Relaxed surfaces of Ti3SiO (Cmcm)

Miller indices refer to the conventional cell with roughly a = 3.2 Å, b = 10.3 Å, c = 8.0 Å. A slab's termination, or an adsorbate's site, needn't be the most stable one. Unless it was free, the lattice is the bulk crystal's, which may come from another functional.

A (010) slab (8 O, 8 Si and 24 Ti atoms), relaxed in RPBE:
40
Lattice="6.3824 0 0 0 8.0304 0 0 0 25.194" pbc="T T F"
O 0 4.107 7.543
O 0 7.939 7.543
Ti 0 6.023 7.977
Ti 3.191 6.023 8.249
Ti 1.487 0.32 8.771
Ti 4.895 0.32 8.771
Ti 1.487 3.695 8.771
Ti 4.895 3.695 8.771
Si 3.191 2.008 9.943
Si 1.531 6.023 10.034
Si 4.851 6.023 10.034
Si 0 2.008 10.099
Ti 3.191 4.419 11.147
Ti 3.191 7.626 11.147
Ti 0 4.371 11.201
Ti 0 7.674 11.201
Ti 1.613 2.008 12.08
Ti 4.769 2.008 12.08
O 1.63 0 12.597
O 4.752 0 12.597
O 1.63 4.015 12.597
O 4.752 4.015 12.597
Ti 1.613 6.023 13.114
Ti 4.769 6.023 13.114
Ti 0 0.356 13.993
Ti 3.191 0.404 14.047
Ti 3.191 3.611 14.047
Ti 0 3.659 13.993
Si 0 6.023 15.095
Si 1.531 2.008 15.16
Si 4.851 2.008 15.16
Si 3.191 6.023 15.251
Ti 1.487 4.336 16.423
Ti 4.895 4.336 16.423
Ti 1.487 7.71 16.423
Ti 4.895 7.71 16.423
Ti 3.191 2.008 16.945
Ti 0 2.008 17.217
O 0 0.092 17.651
O 0 3.924 17.651

A (010) slab with H added as an adsorbate (1 H, 8 O, 8 Si and 24 Ti atoms), relaxed in RPBE with the first 22 atoms held:
41
Lattice="6.3824 0 0 0 8.0304 0 0 0 25.194" pbc="T T F"
O 0 4.107 6.293
O 0 7.939 6.293
Ti 0 6.023 6.727
Ti 3.191 6.023 6.999
Ti 1.487 0.32 7.521
Ti 4.895 0.32 7.521
Ti 1.487 3.695 7.521
Ti 4.895 3.695 7.521
Si 3.191 2.008 8.693
Si 0 2.008 8.849
Si 1.531 6.023 8.784
Si 4.851 6.023 8.784
Ti 3.191 4.419 9.897
Ti 3.191 7.626 9.897
Ti 0 4.371 9.951
Ti 0 7.674 9.951
Ti 1.613 2.008 10.83
Ti 4.769 2.008 10.83
O 1.63 0 11.347
O 4.752 0 11.347
O 1.63 4.015 11.347
O 4.752 4.015 11.347
Ti 1.608 6.022 11.858
Ti 4.774 6.022 11.858
Ti 0.001 0.349 12.742
Ti 3.192 0.407 12.804
Ti 3.192 3.613 12.803
Ti 0.001 3.665 12.758
Si 1.526 2.008 13.909
Si 4.859 2.008 13.906
Si 0 6.016 13.863
Si 3.192 6.036 13.982
Ti 1.517 4.337 15.193
Ti 4.863 4.334 15.193
Ti 1.488 7.715 15.188
Ti 4.896 7.715 15.187
Ti 3.196 2.021 15.674
Ti 6.378 2.019 15.963
H 3.191 3.881 16.299
O 0.002 0.104 16.41
O 0.001 3.903 16.428
